Relaxed structures from a DFT study of interstitial Zn at the 30° Shockley partial in Si (Fd-3m)

They can include metastable forms and reference structures, such as a clean host or a free molecule. Learned potentials proposed many of the starting structures, and made any amorphous part.

The defect in the dipole's cell (Si576Zn, charge +2), relaxed in r2SCAN:
577
Lattice="20.5541 -18.8822 0.9265 19.5229 18.8822 -0.7957 0 0 15.3992" pbc="T T T"
Si 11.993 9.026 -0.318
Si 27.565 9.832 -0.265
Si 16.496 5.887 -0.151
Si 25.37 6.68 -0.174
Si 25.36 9.03 -0.185
Si 14.233 9.806 -0.202
Si 14.262 12.173 -0.179
Si 16.546 3.532 -0.085
Si 23.214 3.538 -0.07
Si 23.163 5.889 -0.126
Si 18.721 6.668 -0.123
Si 18.705 9.024 -0.138
Si 20.927 9.808 -0.134
Si 20.939 12.164 -0.105
Si 16.503 12.95 -0.115
Si 23.157 12.951 -0.131
Si 23.194 15.307 -0.065
Si 21.008 2.738 -0.048
Si 27.606 2.807 -0.032
Si 16.564 15.308 -0.039
Si 18.805 16.105 -0.016
Si 12.378 -0.41 0.139
Si 18.907 -0.4 0.081
Si 14.55 0.389 0.067
Si 21.111 0.386 0.062
Si 12.422 -2.777 0.265
Si 25.754 -2.756 0.26
Si 28.086 -6.669 0.406
Si 10.288 -6.032 0.435
Si 10.283 -3.724 0.436
Si 30.325 -5.859 0.509
Si 30.349 -3.468 0.476
Si 8.048 -6.719 0.555
Si 5.877 -2.772 0.671
Si 32.614 -2.725 0.834
Si 5.952 -0.392 0.849
Si 3.788 0.409 0.941
Si 39.557 -0.41 1.067
Si 37.368 0.396 1.122
Si 4.066 2.763 1.163
Si 6.333 3.528 1.243
Si 32.836 -0.386 1.287
Si 6.377 5.893 1.319
Si 33.126 3.616 1.438
Si 33.139 5.954 1.484
Si 8.626 6.644 1.519
Si 28.7 6.728 1.614
Si 28.689 9.067 1.629
Si 10.876 9.832 1.58
Si 9.185 -0.624 1.716
Si 10.948 2.693 1.68
Si 30.926 2.857 1.665
Si 13.134 5.878 1.68
Si 26.497 5.931 1.744
Si 15.357 9.028 1.737
Si 13.171 3.515 1.761
Si 19.837 5.882 1.811
Si 15.365 6.667 1.758
Si 22.052 6.668 1.802
Si 22.035 9.02 1.788
Si 17.588 9.808 1.784
Si 24.249 9.804 1.751
Si 17.608 12.167 1.814
Si 24.253 12.152 1.775
Si 19.837 12.953 1.83
Si 24.471 0.387 1.945
Si 17.674 2.743 1.862
Si 24.313 2.737 1.86
Si 19.891 3.528 1.868
Si 26.486 3.586 1.884
Si 19.889 15.31 1.902
Si 22.113 16.107 1.884
Si 15.593 -0.4 2.041
Si 22.264 -0.406 1.975
Si 28.854 -0.392 1.958
Si 11.245 0.368 2.036
Si 17.798 0.391 2.003
Si 17.973 -16.118 2.1
Si 20.196 -15.319 2.079
Si 20.173 -3.538 2.113
Si 15.724 -2.753 2.128
Si 22.391 -2.757 2.12
Si 20.243 -12.962 2.151
Si 15.828 -12.153 2.205
Si 22.472 -12.179 2.167
Si 15.824 -9.805 2.23
Si 22.486 -9.82 2.197
Si 18.041 -9.025 2.192
Si 24.719 -9.044 2.244
Si 18.015 -6.673 2.179
Si 24.706 -6.682 2.223
Si 13.572 -5.903 2.242
Si 20.232 -5.892 2.17
Si 13.526 -3.551 2.192
Si 26.9 -3.535 2.225
Si 11.39 -9.059 2.349
Si 26.938 -5.898 2.303
Si 9.169 -2.883 2.327
Si 29.125 -2.722 2.313
Si 30.91 0.6 2.266
Si 29.201 -9.856 2.403
Si 11.376 -6.721 2.371
Si 31.456 -6.668 2.469
Si 6.941 -5.953 2.5
Si 6.96 -3.615 2.546
Si 33.703 -5.912 2.663
Si 33.754 -3.548 2.744
Si 7.256 0.365 2.697
Si 36.019 -2.777 2.819
Si 2.719 -0.407 2.86
Si 0.529 0.399 2.913
Si 36.299 -0.423 3.04
Si 34.136 0.38 3.135
Si 7.477 2.705 3.151
Si 34.206 2.762 3.312
Si 32.033 6.724 3.425
Si 9.747 3.432 3.537
Si 29.792 3.724 3.539
Si 9.752 5.823 3.478
Si 29.794 6.032 3.543
Si 11.994 9.026 3.534
Si 11.987 6.646 3.579
Si 27.58 9.816 3.584
Si 14.314 2.735 3.727
Si 27.662 2.764 3.738
Si 16.491 5.883 3.7
Si 23.174 5.887 3.724
Si 18.716 6.666 3.728
Si 25.381 6.69 3.681
Si 18.704 9.023 3.711
Si 25.365 9.037 3.667
Si 14.231 9.81 3.651
Si 20.927 9.809 3.716
Si 14.256 12.179 3.677
Si 20.945 12.166 3.743
Si 16.497 12.952 3.742
Si 23.166 12.952 3.716
Si 27.688 0.396 3.836
Si 21.012 2.74 3.804
Si 16.539 3.526 3.766
Si 23.215 3.533 3.787
Si 16.552 15.311 3.819
Si 23.215 15.31 3.78
Si 18.791 16.105 3.841
Si 18.952 -0.398 3.918
Si 25.52 -0.408 3.914
Si 14.437 0.386 3.948
Si 21.156 0.388 3.899
Si 21.279 -16.116 3.997
Si 16.889 -15.312 4.045
Si 23.521 -15.322 4.022
Si 19.054 -2.751 4.027
Si 12.224 -0.428 4.046
Si 16.922 -12.956 4.111
Si 23.577 -12.963 4.095
Si 19.141 -12.171 4.084
Si 19.146 -9.815 4.114
Si 21.37 -9.035 4.118
Si 21.348 -6.679 4.103
Si 16.903 -5.891 4.105
Si 23.574 -5.902 4.132
Si 16.846 -3.539 4.052
Si 23.52 -3.547 4.066
Si 12.415 -2.774 4.122
Si 25.74 -2.754 4.109
Si 25.819 -12.19 4.161
Si 12.511 -9.827 4.244
Si 25.843 -9.823 4.183
Si 14.716 -9.025 4.164
Si 14.693 -6.677 4.155
Si 28.084 -9.045 4.3
Si 28.093 -6.665 4.253
Si 10.245 -5.911 4.292
Si 10.224 -3.551 4.299
Si 30.352 -3.461 4.297
Si 8.046 -6.72 4.406
Si 30.331 -5.849 4.352
Si 5.918 -2.791 4.513
Si 6.133 -0.429 4.636
Si 32.634 -2.739 4.661
Si 3.925 0.392 4.745
Si 30.943 0.607 4.721
Si 32.993 -0.409 5.029
Si 39.497 -0.409 4.958
Si 37.305 0.396 5.023
Si 4.084 2.755 5.003
Si 6.347 3.519 5.077
Si 6.385 5.887 5.16
Si 33.139 3.617 5.253
Si 33.146 5.954 5.323
Si 30.94 2.863 5.361
Si 8.631 6.644 5.364
Si 10.874 9.838 5.431
Si 10.921 2.68 5.545
Si 13.125 5.867 5.534
Si 28.696 6.729 5.502
Si 28.689 9.066 5.503
Si 13.157 3.5 5.616
Si 26.529 3.556 5.643
Si 26.5 5.908 5.594
Si 15.359 6.659 5.609
Si 22.054 6.668 5.647
Si 15.355 9.022 5.585
Si 22.033 9.02 5.636
Si 17.588 9.804 5.633
Si 24.247 9.804 5.601
Si 24.248 12.151 5.631
Si 28.992 -0.367 5.681
Si 17.676 2.744 5.709
Si 24.337 2.742 5.71
Si 19.889 3.529 5.716
Si 19.839 5.882 5.658
Si 17.612 12.163 5.66
Si 19.841 12.951 5.676
Si 19.896 15.309 5.744
Si 22.123 16.107 5.724
Si 15.629 -0.401 5.845
Si 17.825 0.392 5.823
Si 24.436 0.389 5.831
Si 20.186 -15.318 5.935
Si 22.241 -0.406 5.854
Si 17.959 -16.117 5.954
Si 20.238 -12.961 6.003
Si 15.832 -12.151 6.049
Si 22.468 -12.174 6.02
Si 22.487 -9.815 6.047
Si 18.041 -9.024 6.043
Si 18.013 -6.672 6.033
Si 20.23 -5.893 6.022
Si 13.532 -3.554 6.04
Si 20.171 -3.539 5.965
Si 15.73 -2.754 5.969
Si 22.387 -2.758 5.971
Si 11.088 0.348 5.987
Si 15.825 -9.803 6.079
Si 24.721 -9.037 6.095
Si 24.714 -6.674 6.071
Si 13.577 -5.906 6.084
Si 26.948 -5.885 6.147
Si 26.917 -3.518 6.064
Si 29.153 -2.697 6.137
Si 11.389 -9.062 6.172
Si 11.379 -6.726 6.171
Si 29.202 -9.856 6.251
Si 31.448 -6.661 6.319
Si 9.143 -2.872 6.305
Si 6.935 -5.956 6.353
Si 6.943 -3.619 6.424
Si 33.693 -5.903 6.521
Si 33.737 -3.536 6.604
Si 35.998 -2.768 6.678
Si 2.781 -0.406 6.656
Si 0.588 0.398 6.721
Si 7.09 0.394 6.651
Si 36.162 -0.405 6.933
Si 9.141 -0.62 6.961
Si 33.956 0.421 7.038
Si 7.448 2.724 7.021
Si 34.167 2.782 7.161
Si 9.745 5.828 7.331
Si 32.035 6.724 7.267
Si 9.732 3.441 7.392
Si 29.852 3.556 7.36
Si 29.836 5.915 7.377
Si 11.983 6.647 7.429
Si 11.993 9.027 7.381
Si 27.565 9.831 7.431
Si 27.669 2.76 7.541
Si 16.497 5.887 7.549
Si 25.372 6.68 7.516
Si 25.361 9.029 7.515
Si 14.232 9.807 7.498
Si 14.261 12.174 7.519
Si 27.84 0.414 7.612
Si 14.328 2.735 7.575
Si 16.546 3.532 7.615
Si 23.212 3.535 7.619
Si 23.165 5.887 7.573
Si 18.721 6.668 7.577
Si 18.705 9.024 7.562
Si 20.927 9.808 7.566
Si 20.939 12.164 7.595
Si 16.502 12.95 7.585
Si 23.157 12.951 7.569
Si 23.194 15.307 7.635
Si 25.631 -0.404 7.724
Si 21.007 2.738 7.651
Si 16.563 15.309 7.658
Si 18.804 16.105 7.683
Si 21.291 -16.116 7.839
Si 12.378 -0.411 7.839
Si 18.909 -0.4 7.78
Si 14.55 0.389 7.766
Si 21.113 0.385 7.757
Si 16.868 -15.315 7.897
Si 23.531 -15.324 7.862
Si 23.582 -12.965 7.939
Si 19.136 -12.173 7.936
Si 16.838 -3.537 7.904
Si 23.527 -3.541 7.912
Si 19.046 -2.752 7.878
Si 25.754 -2.753 7.948
Si 16.913 -12.958 7.961
Si 25.825 -12.195 8.005
Si 19.147 -9.816 7.963
Si 25.845 -9.826 8.03
Si 14.71 -9.029 8.013
Si 21.371 -9.033 7.968
Si 14.683 -6.68 8.008
Si 21.353 -6.677 7.952
Si 16.894 -5.891 7.956
Si 23.58 -5.898 7.979
Si 12.422 -2.778 7.965
Si 12.496 -9.813 8.092
Si 28.084 -9.045 8.148
Si 28.088 -6.664 8.102
Si 10.289 -6.032 8.134
Si 10.283 -3.724 8.135
Si 30.334 -3.449 8.143
Si 30.323 -5.842 8.204
Si 8.048 -6.72 8.254
Si 5.877 -2.772 8.37
Si 32.603 -2.724 8.528
Si 5.952 -0.391 8.549
Si 3.788 0.409 8.641
Si 39.557 -0.409 8.767
Si 37.367 0.396 8.817
Si 4.065 2.763 8.862
Si 6.333 3.529 8.943
Si 32.838 -0.384 8.974
Si 6.377 5.893 9.018
Si 33.126 3.617 9.125
Si 33.141 5.954 9.172
Si 8.626 6.645 9.218
Si 30.919 2.874 9.321
Si 28.702 6.73 9.294
Si 28.688 9.068 9.327
Si 10.875 9.836 9.279
Si 9.185 -0.624 9.416
Si 10.948 2.693 9.379
Si 26.497 3.572 9.418
Si 13.134 5.878 9.38
Si 26.502 5.923 9.434
Si 15.356 9.028 9.436
Si 24.25 9.802 9.45
Si 24.32 2.737 9.547
Si 13.171 3.515 9.461
Si 19.837 5.881 9.51
Si 15.365 6.667 9.458
Si 22.053 6.667 9.499
Si 22.035 9.02 9.487
Si 17.588 9.809 9.483
Si 17.608 12.167 9.512
Si 24.254 12.151 9.475
Si 19.836 12.953 9.529
Si 28.851 -0.388 9.604
Si 24.468 0.386 9.626
Si 17.675 2.743 9.563
Si 19.892 3.528 9.567
Si 19.889 15.31 9.601
Si 22.113 16.107 9.583
Si 15.593 -0.4 9.74
Si 22.263 -0.406 9.674
Si 11.246 0.368 9.736
Si 17.798 0.391 9.702
Si 17.969 -16.117 9.792
Si 20.194 -15.318 9.778
Si 20.242 -12.962 9.849
Si 20.173 -3.538 9.811
Si 15.724 -2.754 9.827
Si 22.391 -2.758 9.815
Si 15.829 -12.152 9.901
Si 22.472 -12.179 9.867
Si 15.825 -9.804 9.927
Si 22.487 -9.82 9.896
Si 18.041 -9.024 9.891
Si 24.72 -9.043 9.943
Si 18.015 -6.672 9.878
Si 24.707 -6.681 9.921
Si 13.571 -5.903 9.941
Si 20.233 -5.892 9.868
Si 13.526 -3.551 9.891
Si 26.899 -3.533 9.913
Si 30.904 0.616 9.926
Si 11.39 -9.06 10.045
Si 26.939 -5.897 9.999
Si 9.169 -2.883 10.027
Si 29.123 -2.714 9.998
Si 29.201 -9.855 10.101
Si 11.376 -6.722 10.07
Si 31.454 -6.663 10.161
Si 6.941 -5.953 10.198
Si 6.96 -3.615 10.245
Si 33.702 -5.91 10.362
Si 33.749 -3.545 10.436
Si 7.256 0.365 10.397
Si 36.017 -2.777 10.517
Si 2.718 -0.407 10.559
Si 0.528 0.399 10.611
Si 36.301 -0.423 10.737
Si 34.136 0.377 10.825
Si 7.477 2.706 10.851
Si 34.213 2.758 10.991
Si 32.036 6.724 11.115
Si 9.747 3.432 11.236
Si 29.799 3.747 11.197
Si 9.752 5.823 11.176
Si 29.789 6.055 11.234
Si 11.993 9.027 11.232
Si 27.616 2.809 11.348
Si 11.987 6.646 11.277
Si 14.231 9.81 11.35
Si 27.579 9.818 11.279
Si 14.314 2.735 11.427
Si 16.491 5.883 11.399
Si 23.173 5.887 11.423
Si 18.716 6.666 11.427
Si 25.382 6.681 11.369
Si 18.704 9.023 11.41
Si 25.367 9.032 11.365
Si 20.927 9.809 11.415
Si 14.256 12.179 11.374
Si 20.945 12.166 11.442
Si 16.497 12.951 11.441
Si 23.166 12.953 11.416
Si 27.674 0.366 11.483
Si 21.018 2.74 11.502
Si 16.539 3.526 11.466
Si 23.224 3.535 11.475
Si 16.552 15.31 11.518
Si 23.215 15.31 11.479
Si 18.791 16.105 11.539
Si 18.949 -0.398 11.617
Si 25.493 -0.407 11.61
Si 14.437 0.386 11.648
Si 21.153 0.388 11.595
Si 21.279 -16.116 11.695
Si 16.897 -15.31 11.745
Si 23.52 -15.322 11.721
Si 19.054 -2.751 11.726
Si 12.224 -0.428 11.746
Si 16.923 -12.954 11.807
Si 23.576 -12.963 11.795
Si 19.143 -12.17 11.783
Si 19.147 -9.814 11.812
Si 21.371 -9.034 11.817
Si 21.348 -6.677 11.802
Si 16.904 -5.891 11.804
Si 23.576 -5.902 11.83
Si 16.846 -3.539 11.751
Si 23.517 -3.545 11.764
Si 12.415 -2.774 11.822
Si 25.741 -2.755 11.799
Si 25.819 -12.19 11.86
Si 12.511 -9.825 11.942
Si 25.843 -9.823 11.882
Si 14.717 -9.025 11.862
Si 14.693 -6.676 11.854
Si 28.092 -6.666 11.95
Si 28.084 -9.046 11.999
Si 10.245 -5.912 11.991
Si 10.224 -3.551 11.999
Si 30.354 -3.462 11.981
Si 8.045 -6.718 12.105
Si 30.332 -5.854 12.05
Si 5.918 -2.791 12.212
Si 6.133 -0.429 12.335
Si 32.636 -2.743 12.362
Si 3.925 0.391 12.444
Si 30.971 0.582 12.371
Si 33.023 -0.416 12.737
Si 39.497 -0.41 12.657
Si 37.305 0.395 12.722
Si 4.084 2.755 12.702
Si 6.347 3.518 12.776
Si 6.385 5.886 12.859
Si 31.005 2.903 13.02
Si 33.22 3.636 12.962
Si 33.146 5.972 13.023
Si 8.631 6.643 13.063
Si 10.875 9.835 13.129
Si 10.92 2.68 13.244
Si 13.125 5.867 13.233
Si 28.696 6.744 13.194
Si 28.688 9.08 13.202
Si 29.001 -0.479 13.331
Si 13.156 3.5 13.315
Si 26.502 5.929 13.295
Si 15.358 6.659 13.308
Si 22.053 6.668 13.345
Si 15.355 9.022 13.284
Si 22.033 9.02 13.335
Si 17.588 9.804 13.332
Si 24.248 9.802 13.299
Si 24.249 12.15 13.329
Zn 28.756 1.949 13.39
Si 17.678 2.744 13.408
Si 24.321 2.734 13.412
Si 19.892 3.529 13.414
Si 26.509 3.573 13.353
Si 19.838 5.882 13.357
Si 17.612 12.163 13.359
Si 19.841 12.951 13.375
Si 19.896 15.308 13.443
Si 22.123 16.108 13.423
Si 15.629 -0.401 13.545
Si 17.824 0.392 13.523
Si 24.425 0.386 13.531
Si 20.189 -15.318 13.635
Si 22.229 -0.409 13.553
Si 17.962 -16.119 13.655
Si 20.238 -12.961 13.703
Si 22.468 -12.175 13.72
Si 15.84 -12.149 13.748
Si 22.486 -9.817 13.747
Si 18.042 -9.024 13.743
Si 18.013 -6.672 13.732
Si 20.231 -5.893 13.721
Si 13.533 -3.554 13.74
Si 20.17 -3.539 13.664
Si 15.73 -2.754 13.669
Si 22.387 -2.76 13.671
Si 11.088 0.348 13.686
Si 15.825 -9.8 13.778
Si 24.72 -9.04 13.795
Si 24.709 -6.678 13.771
Si 13.577 -5.906 13.784
Si 26.946 -5.899 13.848
Si 26.894 -3.532 13.766
Si 11.392 -9.06 13.872
Si 11.38 -6.724 13.871
Si 29.154 -2.794 13.863
Si 29.202 -9.857 13.95
Si 31.45 -6.664 14.018
Si 9.143 -2.873 14.005
Si 6.935 -5.956 14.053
Si 6.942 -3.619 14.124
Si 33.695 -5.906 14.22
Si 33.74 -3.538 14.307
Si 36.001 -2.77 14.378
Si 2.78 -0.405 14.356
Si 0.588 0.398 14.421
Si 7.09 0.394 14.35
Si 36.166 -0.406 14.635
Si 9.141 -0.62 14.66
Si 7.448 2.723 14.721
Si 33.961 0.416 14.754
Si 34.181 2.774 14.887
Si 9.745 5.828 15.031
Si 32.04 6.726 14.976
Si 9.732 3.44 15.092
Si 29.861 3.587 15.118
Si 29.828 5.949 15.074
Si 11.983 6.647 15.128
Si 14.328 2.735 15.273
Si 25.607 -0.408 15.423
Si 27.828 0.392 15.365
Si 21.293 -16.117 15.539
Si 16.88 -15.314 15.601
Si 23.532 -15.325 15.561
Si 23.582 -12.966 15.639
Si 19.137 -12.172 15.636
Si 16.838 -3.537 15.604
Si 23.524 -3.539 15.614
Si 19.046 -2.752 15.578
Si 16.915 -12.956 15.664
Si 25.825 -12.197 15.705
Si 19.147 -9.815 15.664
Si 25.844 -9.828 15.73
Si 14.711 -9.03 15.715
Si 21.372 -9.033 15.669
Si 14.682 -6.68 15.708
Si 21.353 -6.676 15.652
Si 16.894 -5.891 15.656
Si 23.581 -5.898 15.681
Si 12.495 -9.809 15.794
Si 28.083 -9.049 15.849
